Relaxed point defects in Pd3Hg (I4/mmm)

Each is one defect in a periodic cell, named by the atoms that it adds and removes. Nearby atoms may have rearranged, and its site needn't be the most stable one. Unless it was free, the lattice is the bulk crystal's, which may come from another functional.

One Pd vacancy (Hg12Pd35), relaxed in r2SCAN:
47
Lattice="-6.0258 -6.0258 -3.9947 6.0258 -6.0258 -3.9947 4.0172 -4.0172 7.9894" pbc="T T T"
Hg 0.002 -11.996 -4.06
Hg 0.002 -8.094 -4.064
Pd 2.008 -14.048 -3.999
Pd 2.007 -10.05 -4.018
Hg 4.018 -8.038 -3.997
Pd -2.009 -6.027 -3.996
Pd 6.023 -6.022 -3.971
Pd 2.007 -12.053 -1.996
Pd 0.002 -10.047 -2.021
Pd 4.019 -10.045 -1.997
Pd -1.997 -8.047 -2.015
Pd 1.999 -8.043 -2.013
Pd 6.026 -8.03 -1.998
Pd -4.016 -6.027 -2.001
Pd 0 -6.043 -2.017
Pd 4.015 -6.028 -1.998
Pd -2.013 -4.021 -2
Pd 2.015 -4.02 -1.999
Pd 4.012 -12.051 0.024
Pd 0.013 -12.049 0.004
Hg -2.008 -10.042 0
Hg 2.007 -10.035 0.002
Hg 6.027 -10.037 0.005
Pd -0.004 -8.037 -0.001
Pd 4.022 -8.024 0.005
Hg -2.005 -6.032 -0.002
Hg 2.003 -6.032 -0.001
Pd 0.001 -4.027 -0.006
Pd 4.019 -4.022 -0.024
Hg 2.006 -2.012 -0.001
Hg 2.064 -14.057 0.066
Pd 2.01 -12.048 1.999
Pd 6.025 -12.048 1.998
Pd -0.007 -10.025 2.015
Pd 4.018 -10.041 2
Pd 8.04 -10.025 2.01
Pd -2.013 -8.032 2.02
Pd 1.997 -8.029 2.011
Pd 6.04 -8.017 1.998
Pd -0.008 -6.037 2.015
Pd 4.028 -6.022 1.989
Pd 2.005 -4.026 2.001
Pd 6.028 -10.039 3.989
Hg 4.021 -8.029 3.992
Pd 2.001 -6.03 4.001
Hg -0.061 -8.033 4.065
Pd 4.017 -6.022 5.987
